Relaxed structures from a DFT study of an ordered alloy with Al on 1 of 4 Ga sites in GaAs (F-43m); neutral Ga3AlAs4 cell of symmetry P-43m, in shear on (111) along [11-2]

They can include metastable forms, forms that only their symmetry keeps from distorting, and reference structures, such as a clean host or a free molecule. Many lattices were held, and may come from another functional.

The crystal with its guest (Ga3AlAs4), relaxed in r2SCAN with the lattice free:
{"group": "P-43m", "cell": {"a": 5.672}, "sites": [["Al", "1a", 0, 0, 0], ["As", "4e", 0.2497, 0.2497, 0.2497], ["Ga", "3c", 0, 0.5, 0.5]]}

The crystal with its guest (Ga3AlAs4), relaxed in r2SCAN with its shear strain held at 1.4% and its other strains free:
{"group": "Cm", "cell": {"a": 8.07, "b": 8.035, "c": 5.627, "beta": 90.16}, "sites": [["Al", "2a", 0.0001, 0, 0.9997], ["As", "2a", 0.2496, 0, 0.7507], ["As", "2a", 0.2502, 0.5, 0.7507], ["As", "4b", 0.4999, 0.2503, 0.2499], ["Ga", "2a", 0.0001, 0.5, 0.9997], ["Ga", "4b", 0.2501, 0.25, 0.4997]]}

The crystal with its guest (Ga3AlAs4), relaxed in r2SCAN with its shear strain held at 3.5% and its other strains free:
{"group": "Cm", "cell": {"a": 8.142, "b": 8.059, "c": 5.56, "beta": 90.35}, "sites": [["Al", "2a", 0.0003, 0, 0.999], ["As", "2a", 0.2495, 0, 0.7512], ["As", "2a", 0.2499, 0.5, 0.7513], ["As", "4b", 0.4997, 0.2504, 0.2501], ["Ga", "2a", 0.0003, 0.5, 0.9995], ["Ga", "4b", 0.2503, 0.25, 0.4993]]}

The crystal with its guest (Ga3AlAs4), relaxed in r2SCAN with its shear strain held at 7% and its other strains free:
{"group": "Cm", "cell": {"a": 8.267, "b": 8.098, "c": 5.448, "beta": 90.58}, "sites": [["Al", "2a", 0.0006, 0, 0.9979], ["As", "2a", 0.2496, 0, 0.7521], ["As", "2a", 0.2497, 0.5, 0.7524], ["As", "4b", 0.4995, 0.2504, 0.2507], ["Ga", "2a", 0.0004, 0.5, 0.999], ["Ga", "4b", 0.2504, 0.2501, 0.4986]]}

The crystal with its guest (Ga3AlAs4), relaxed in r2SCAN with its shear strain held at 10.5% and its other strains free:
{"group": "Cm", "cell": {"a": 8.392, "b": 8.136, "c": 5.334, "beta": 90.71}, "sites": [["Al", "2a", 0.0007, 0, 0.9974], ["As", "2a", 0.2494, 0, 0.7533], ["As", "2a", 0.2497, 0.5, 0.7536], ["As", "4b", 0.4994, 0.2502, 0.2513], ["Ga", "2a", 0.0005, 0.5, 0.9977], ["Ga", "4b", 0.2504, 0.2501, 0.4976]]}

The crystal with its guest (Ga3AlAs4), relaxed in r2SCAN with its shear strain held at 14% and its other strains free:
{"group": "Cm", "cell": {"a": 8.516, "b": 8.178, "c": 5.218, "beta": 90.74}, "sites": [["Al", "2a", 0.0006, 0, 0.9958], ["As", "2a", 0.2495, 0.5, 0.7547], ["As", "2a", 0.2497, 0, 0.7544], ["As", "4b", 0.4995, 0.2504, 0.2518], ["Ga", "2a", 0.0005, 0.5, 0.9975], ["Ga", "4b", 0.2504, 0.2501, 0.4971]]}

The crystal with its guest (Ga3AlAs4), relaxed in r2SCAN with its shear strain held at 17.5% and its other strains free:
{"group": "Cm", "cell": {"a": 8.642, "b": 8.218, "c": 5.104, "beta": 90.7}, "sites": [["Al", "2a", 0.0004, 0, 0.9948], ["As", "2a", 0.2495, 0.5, 0.756], ["As", "2a", 0.2496, 0, 0.7559], ["As", "4b", 0.4996, 0.2503, 0.2525], ["Ga", "2a", 0.0004, 0.5, 0.9963], ["Ga", "4b", 0.2504, 0.25, 0.496]]}

The crystal with its guest (Ga3AlAs4), relaxed in r2SCAN with its shear strain held at 21% and its other strains free:
{"group": "Cm", "cell": {"a": 8.768, "b": 8.26, "c": 4.99, "beta": 90.61}, "sites": [["Al", "2a", 0.0003, 0, 0.9931], ["As", "2a", 0.2494, 0.5, 0.7574], ["As", "2a", 0.2497, 0, 0.7574], ["As", "4b", 0.4997, 0.2505, 0.2531], ["Ga", "2a", 0.0003, 0.5, 0.9956], ["Ga", "4b", 0.2505, 0.25, 0.4951]]}

The crystal with its guest (Ga3AlAs4), relaxed in r2SCAN with its shear strain held at 24.5% and its other strains free:
{"group": "Cm", "cell": {"a": 8.891, "b": 8.301, "c": 4.875, "beta": 90.47}, "sites": [["Al", "2a", 0.0002, 0, 0.9908], ["As", "2a", 0.2494, 0.5, 0.7591], ["As", "2a", 0.25, 0, 0.7589], ["As", "4b", 0.4998, 0.2507, 0.2539], ["Ga", "2a", 0.0002, 0.5, 0.9954], ["Ga", "4b", 0.2503, 0.25, 0.494]]}

The crystal with its guest (Ga3AlAs4), relaxed in r2SCAN with its shear strain held at 28% and its other strains free:
{"group": "Cm", "cell": {"a": 9.016, "b": 8.338, "c": 4.761, "beta": 90.31}, "sites": [["Al", "2a", 0.0002, 0, 0.9886], ["As", "2a", 0.2496, 0.5, 0.7611], ["As", "2a", 0.2501, 0, 0.7607], ["As", "4b", 0.4998, 0.2509, 0.255], ["Ga", "2a", 0.0002, 0.5, 0.9943], ["Ga", "4b", 0.2501, 0.2501, 0.4926]]}

The crystal with its guest (Ga3AlAs4), relaxed in r2SCAN with its shear strain held at 31.5% and its other strains free:
{"group": "Cm", "cell": {"a": 9.14, "b": 8.369, "c": 4.649, "beta": 90.09}, "sites": [["Al", "2a", 0.0001, 0, 0.9858], ["As", "2a", 0.2497, 0.5, 0.7633], ["As", "2a", 0.2502, 0, 0.7631], ["As", "4b", 0.5, 0.251, 0.2565], ["Ga", "2a", 0, 0.5, 0.9927], ["Ga", "4b", 0.25, 0.2501, 0.491]]}

The crystal with its guest (Ga3AlAs4), relaxed in r2SCAN with its shear strain held at 35% and its other strains free:
{"group": "Cm", "cell": {"a": 9.26, "b": 8.399, "c": 4.535, "beta": 90.14}, "sites": [["Al", "2a", 0.0001, 0, 0.9819], ["As", "2a", 0.2496, 0.5, 0.7658], ["As", "2a", 0.2503, 0, 0.7658], ["As", "4b", 0.4999, 0.2515, 0.2584], ["Ga", "2a", 0.0001, 0.5, 0.992], ["Ga", "4b", 0.2501, 0.25, 0.4889]]}

The crystal with its guest (Ga3AlAs4), relaxed in r2SCAN with its shear strain held at 38.5% and its other strains free:
{"group": "Cm", "cell": {"a": 9.381, "b": 8.424, "c": 4.422, "beta": 90.4}, "sites": [["Al", "2a", 0.0003, 0, 0.9772], ["As", "2a", 0.2495, 0.5, 0.7687], ["As", "2a", 0.2501, 0, 0.7682], ["As", "4b", 0.4998, 0.2519, 0.261], ["Ga", "2a", 0.0001, 0.5, 0.9907], ["Ga", "4b", 0.2502, 0.25, 0.4866]]}

The crystal with its guest (Ga3AlAs4), relaxed in r2SCAN with its shear strain held at 45.5% and its other strains free:
{"group": "Cm", "cell": {"a": 9.648, "b": 8.414, "c": 4.219, "beta": 90.91}, "sites": [["Al", "2a", 0.0006, 0, 0.9596], ["As", "2a", 0.2479, 0.5, 0.7763], ["As", "2a", 0.2511, 0, 0.7755], ["As", "4b", 0.4994, 0.2547, 0.2691], ["Ga", "2a", 0.0007, 0.5, 0.9921], ["Ga", "4b", 0.2505, 0.2501, 0.4791]]}

The crystal with its guest (Ga3AlAs4), relaxed in r2SCAN with its shear strain held at 49% and its other strains free:
{"group": "Cm", "cell": {"a": 9.794, "b": 8.344, "c": 4.127, "beta": 91.17}, "sites": [["Al", "2a", 0.0006, 0, 0.9303], ["As", "2a", 0.2438, 0.5, 0.7831], ["As", "2a", 0.2549, 0, 0.7814], ["As", "4b", 0.4991, 0.2614, 0.2767], ["Ga", "2a", 0.0008, 0.5, 0.0032], ["Ga", "4b", 0.2508, 0.2503, 0.4743]]}

The crystal with its guest (Ga3AlAs4), relaxed in r2SCAN with its shear strain held at 42% and its other strains free:
{"group": "Cm", "cell": {"a": 9.508, "b": 8.434, "c": 4.316, "beta": 90.67}, "sites": [["Al", "2a", 0.0005, 0, 0.9701], ["As", "2a", 0.249, 0.5, 0.7721], ["As", "2a", 0.2504, 0, 0.771], ["As", "4b", 0.4995, 0.253, 0.2644], ["Ga", "2a", 0.0004, 0.5, 0.9913], ["Ga", "4b", 0.2503, 0.2501, 0.4834]]}

The crystal with its guest (Ga3AlAs4), relaxed in PBEsol with the lattice free:
{"group": "P-43m", "cell": {"a": 5.666}, "sites": [["Al", "1a", 0, 0, 0], ["As", "4e", 0.2499, 0.2499, 0.2499], ["Ga", "3c", 0, 0.5, 0.5]]}

The crystal with its guest (Ga3AlAs4), relaxed in PBEsol with its shear strain held at 1.4% and its other strains free:
{"group": "Cm", "cell": {"a": 8.061, "b": 8.026, "c": 5.621, "beta": 90.16}, "sites": [["Al", "2a", 0.0002, 0, 0.9996], ["As", "2a", 0.2499, 0.5, 0.7505], ["As", "2a", 0.2499, 0, 0.7504], ["As", "4b", 0.4998, 0.2501, 0.2502], ["Ga", "2a", 0.0001, 0.5, 0.9998], ["Ga", "4b", 0.2501, 0.25, 0.4997]]}

The crystal with its guest (Ga3AlAs4), relaxed in PBEsol with its shear strain held at 3.5% and its other strains free:
{"group": "Cm", "cell": {"a": 8.135, "b": 8.05, "c": 5.555, "beta": 90.35}, "sites": [["Al", "2a", 0.0004, 0, 0.999], ["As", "2a", 0.2497, 0.5, 0.7511], ["As", "2a", 0.2498, 0, 0.751], ["As", "4b", 0.4997, 0.2501, 0.2505], ["Ga", "2a", 0.0003, 0.5, 0.9993], ["Ga", "4b", 0.2502, 0.25, 0.4992]]}

The crystal with its guest (Ga3AlAs4), relaxed in PBEsol with its shear strain held at 7% and its other strains free:
{"group": "Cm", "cell": {"a": 8.257, "b": 8.088, "c": 5.441, "beta": 90.58}, "sites": [["Al", "2a", 0.0005, 0, 0.9981], ["As", "2a", 0.2494, 0.5, 0.7522], ["As", "2a", 0.2498, 0, 0.752], ["As", "4b", 0.4995, 0.25, 0.2511], ["Ga", "2a", 0.0005, 0.5, 0.9987], ["Ga", "4b", 0.2504, 0.25, 0.4985]]}

The crystal with its guest (Ga3AlAs4), relaxed in PBEsol with its shear strain held at 10.5% and its other strains free:
{"group": "Cm", "cell": {"a": 8.38, "b": 8.13, "c": 5.326, "beta": 90.7}, "sites": [["Al", "2a", 0.0006, 0, 0.9968], ["As", "2a", 0.2491, 0.5, 0.7533], ["As", "2a", 0.2499, 0, 0.7532], ["As", "4b", 0.4994, 0.2501, 0.2517], ["Ga", "2a", 0.0005, 0.5, 0.9981], ["Ga", "4b", 0.2505, 0.25, 0.4977]]}

The crystal with its guest (Ga3AlAs4), relaxed in PBEsol with its shear strain held at 14% and its other strains free:
{"group": "Cm", "cell": {"a": 8.504, "b": 8.174, "c": 5.21, "beta": 90.72}, "sites": [["Al", "2a", 0.0006, 0, 0.9951], ["As", "2a", 0.2489, 0.5, 0.7546], ["As", "2a", 0.25, 0, 0.7544], ["As", "4b", 0.4995, 0.2503, 0.2522], ["Ga", "2a", 0.0005, 0.5, 0.9977], ["Ga", "4b", 0.2505, 0.25, 0.4969]]}

The crystal with its guest (Ga3AlAs4), relaxed in PBEsol with its shear strain held at 17.5% and its other strains free:
{"group": "Cm", "cell": {"a": 8.627, "b": 8.216, "c": 5.093, "beta": 90.67}, "sites": [["Al", "2a", 0.0005, 0, 0.9935], ["As", "2a", 0.2489, 0.5, 0.7561], ["As", "2a", 0.2502, 0, 0.7557], ["As", "4b", 0.4995, 0.2504, 0.2529], ["Ga", "2a", 0.0004, 0.5, 0.9971], ["Ga", "4b", 0.2504, 0.2501, 0.4959]]}

The crystal with its guest (Ga3AlAs4), relaxed in PBEsol with its shear strain held at 21% and its other strains free:
{"group": "Cm", "cell": {"a": 8.748, "b": 8.259, "c": 4.976, "beta": 90.58}, "sites": [["Al", "2a", 0.0005, 0, 0.9918], ["As", "2a", 0.2489, 0.5, 0.7578], ["As", "2a", 0.2504, 0, 0.7573], ["As", "4b", 0.4996, 0.2505, 0.2537], ["Ga", "2a", 0.0004, 0.5, 0.9961], ["Ga", "4b", 0.2503, 0.2501, 0.4948]]}

The crystal with its guest (Ga3AlAs4), relaxed in PBEsol with its shear strain held at 24.5% and its other strains free:
{"group": "Cm", "cell": {"a": 8.867, "b": 8.3, "c": 4.858, "beta": 90.44}, "sites": [["Al", "2a", 0.0004, 0, 0.9898], ["As", "2a", 0.249, 0.5, 0.7597], ["As", "2a", 0.2505, 0, 0.7591], ["As", "4b", 0.4997, 0.2506, 0.2546], ["Ga", "2a", 0.0002, 0.5, 0.9951], ["Ga", "4b", 0.2503, 0.2501, 0.4936]]}

The crystal with its guest (Ga3AlAs4), relaxed in PBEsol with its shear strain held at 31.5% and its other strains free:
{"group": "Cm", "cell": {"a": 9.101, "b": 8.366, "c": 4.623, "beta": 90.09}, "sites": [["Al", "2a", 0.0001, 0, 0.9823], ["As", "2a", 0.2489, 0.5, 0.7643], ["As", "2a", 0.251, 0, 0.764], ["As", "4b", 0.4999, 0.2515, 0.2583], ["Ga", "2a", 0, 0.5, 0.9932], ["Ga", "4b", 0.2501, 0.25, 0.4898]]}

The crystal with its guest (Ga3AlAs4), relaxed in PBEsol with its shear strain held at 28% and its other strains free:
{"group": "Cm", "cell": {"a": 8.988, "b": 8.33, "c": 4.743, "beta": 90.29}, "sites": [["Al", "2a", 0.0002, 0, 0.9863], ["As", "2a", 0.2489, 0.5, 0.7615], ["As", "2a", 0.2507, 0, 0.7617], ["As", "4b", 0.4998, 0.251, 0.2563], ["Ga", "2a", 0.0002, 0.5, 0.9942], ["Ga", "4b", 0.2502, 0.25, 0.4918]]}

The crystal with its guest (Ga3AlAs4), relaxed in RPBE with the lattice free:
{"group": "P-43m", "cell": {"a": 5.795}, "sites": [["Al", "1a", 0, 0, 0], ["As", "4e", 0.2489, 0.2489, 0.2489], ["Ga", "3c", 0, 0.5, 0.5]]}

The crystal with its guest (Ga3AlAs4), relaxed in RPBE with its shear strain held at 1.4% and its other strains free:
{"group": "Cm", "cell": {"a": 8.246, "b": 8.21, "c": 5.751, "beta": 90.16}, "sites": [["Al", "2a", 0.0002, 0, 0.9996], ["As", "2a", 0.2489, 0, 0.7514], ["As", "2a", 0.2509, 0.5, 0.7514], ["As", "4b", 0.4999, 0.2511, 0.2491], ["Ga", "2a", 0.0001, 0.5, 0.9998], ["Ga", "4b", 0.2501, 0.25, 0.4997]]}

The crystal with its guest (Ga3AlAs4), relaxed in RPBE with its shear strain held at 3.5% and its other strains free:
{"group": "Cm", "cell": {"a": 8.322, "b": 8.233, "c": 5.683, "beta": 90.37}, "sites": [["Al", "2a", 0.0003, 0, 0.9991], ["As", "2a", 0.2488, 0, 0.7519], ["As", "2a", 0.2507, 0.5, 0.7519], ["As", "4b", 0.4997, 0.2511, 0.2494], ["Ga", "2a", 0.0003, 0.5, 0.9995], ["Ga", "4b", 0.2503, 0.25, 0.4994]]}

The crystal with its guest (Ga3AlAs4), relaxed in RPBE with its shear strain held at 7% and its other strains free:
{"group": "Cm", "cell": {"a": 8.452, "b": 8.269, "c": 5.57, "beta": 90.61}, "sites": [["Al", "2a", 0.0005, 0, 0.9981], ["As", "2a", 0.2487, 0, 0.7528], ["As", "2a", 0.2505, 0.5, 0.7529], ["As", "4b", 0.4996, 0.2511, 0.25], ["Ga", "2a", 0.0004, 0.5, 0.999], ["Ga", "4b", 0.2504, 0.25, 0.4986]]}

The crystal with its guest (Ga3AlAs4), relaxed in RPBE with its shear strain held at 10.5% and its other strains free:
{"group": "Cm", "cell": {"a": 8.58, "b": 8.309, "c": 5.455, "beta": 90.74}, "sites": [["Al", "2a", 0.0006, 0, 0.9971], ["As", "2a", 0.2487, 0, 0.7538], ["As", "2a", 0.2504, 0.5, 0.754], ["As", "4b", 0.4995, 0.2511, 0.2506], ["Ga", "2a", 0.0004, 0.5, 0.9982], ["Ga", "4b", 0.2504, 0.2501, 0.4979]]}

The crystal with its guest (Ga3AlAs4), relaxed in RPBE with its shear strain held at 14% and its other strains free:
{"group": "Cm", "cell": {"a": 8.71, "b": 8.349, "c": 5.339, "beta": 90.78}, "sites": [["Al", "2a", 0.0006, 0, 0.996], ["As", "2a", 0.2488, 0, 0.7548], ["As", "2a", 0.2503, 0.5, 0.7552], ["As", "4b", 0.4995, 0.2511, 0.2512], ["Ga", "2a", 0.0004, 0.5, 0.9975], ["Ga", "4b", 0.2504, 0.2501, 0.4971]]}

The crystal with its guest (Ga3AlAs4), relaxed in RPBE with its shear strain held at 17.5% and its other strains free:
{"group": "Cm", "cell": {"a": 8.84, "b": 8.388, "c": 5.223, "beta": 90.74}, "sites": [["Al", "2a", 0.0006, 0, 0.9947], ["As", "2a", 0.2488, 0, 0.7561], ["As", "2a", 0.2504, 0.5, 0.7565], ["As", "4b", 0.4996, 0.2511, 0.2518], ["Ga", "2a", 0.0004, 0.5, 0.9967], ["Ga", "4b", 0.2503, 0.2501, 0.4962]]}

The crystal with its guest (Ga3AlAs4), relaxed in RPBE with its shear strain held at 21% and its other strains free:
{"group": "Cm", "cell": {"a": 8.97, "b": 8.427, "c": 5.107, "beta": 90.63}, "sites": [["Al", "2a", 0.0004, 0, 0.9933], ["As", "2a", 0.2488, 0, 0.7576], ["As", "2a", 0.2506, 0.5, 0.7579], ["As", "4b", 0.4997, 0.2511, 0.2527], ["Ga", "2a", 0.0003, 0.5, 0.9957], ["Ga", "4b", 0.2503, 0.25, 0.4951]]}

The crystal with its guest (Ga3AlAs4), relaxed in RPBE with its shear strain held at 24.5% and its other strains free:
{"group": "Cm", "cell": {"a": 9.1, "b": 8.465, "c": 4.992, "beta": 90.51}, "sites": [["Al", "2a", 0.0003, 0, 0.9905], ["As", "2a", 0.2491, 0, 0.759], ["As", "2a", 0.2504, 0.5, 0.7593], ["As", "4b", 0.4997, 0.2516, 0.2534], ["Ga", "2a", 0.0002, 0.5, 0.9958], ["Ga", "4b", 0.2502, 0.2501, 0.4943]]}

The crystal with its guest (Ga3AlAs4), relaxed in RPBE with its shear strain held at 28% and its other strains free:
{"group": "Cm", "cell": {"a": 9.23, "b": 8.501, "c": 4.878, "beta": 90.33}, "sites": [["Al", "2a", 0.0002, 0, 0.9879], ["As", "2a", 0.249, 0, 0.7611], ["As", "2a", 0.2507, 0.5, 0.7613], ["As", "4b", 0.4998, 0.2518, 0.2546], ["Ga", "2a", 0.0001, 0.5, 0.9951], ["Ga", "4b", 0.2502, 0.25, 0.4927]]}

The crystal with its guest (Ga3AlAs4), relaxed in RPBE with its shear strain held at 35% and its other strains free:
{"group": "Cm", "cell": {"a": 9.483, "b": 8.555, "c": 4.648, "beta": 90.14}, "sites": [["Al", "2a", 0.0001, 0, 0.9803], ["As", "2a", 0.2489, 0, 0.7663], ["As", "2a", 0.251, 0.5, 0.7662], ["As", "4b", 0.4999, 0.2525, 0.2582], ["Ga", "2a", 0.0001, 0.5, 0.9929], ["Ga", "4b", 0.25, 0.25, 0.4889]]}

The crystal with its guest (Ga3AlAs4), relaxed in RPBE with its shear strain held at 38.5% and its other strains free:
{"group": "Cm", "cell": {"a": 9.601, "b": 8.583, "c": 4.53, "beta": 90.42}, "sites": [["Al", "2a", 0.0003, 0, 0.9753], ["As", "2a", 0.2487, 0, 0.7691], ["As", "2a", 0.2508, 0.5, 0.7694], ["As", "4b", 0.4997, 0.2532, 0.2609], ["Ga", "2a", 0.0002, 0.5, 0.9916], ["Ga", "4b", 0.2502, 0.2501, 0.4864]]}

The crystal with its guest (Ga3AlAs4), relaxed in RPBE with its shear strain held at 31.5% and its other strains free:
{"group": "Cm", "cell": {"a": 9.359, "b": 8.53, "c": 4.765, "beta": 90.13}, "sites": [["Al", "2a", 0, 0, 0.9841], ["As", "2a", 0.249, 0, 0.7638], ["As", "2a", 0.2509, 0.5, 0.763], ["As", "4b", 0.4999, 0.2522, 0.2564], ["Ga", "2a", 0.0002, 0.5, 0.9943], ["Ga", "4b", 0.25, 0.2499, 0.491]]}

The crystal (GaAs), relaxed in r2SCAN with its shear strain held at 49% and its other strains free:
{"group": "Cm", "cell": {"a": 6.352, "b": 4.195, "c": 4.141, "beta": 129.45}, "sites": [["As", "2a", 0.4986, 0, 0.7211], ["Ga", "2a", 0.0014, 0, 0.0289]]}
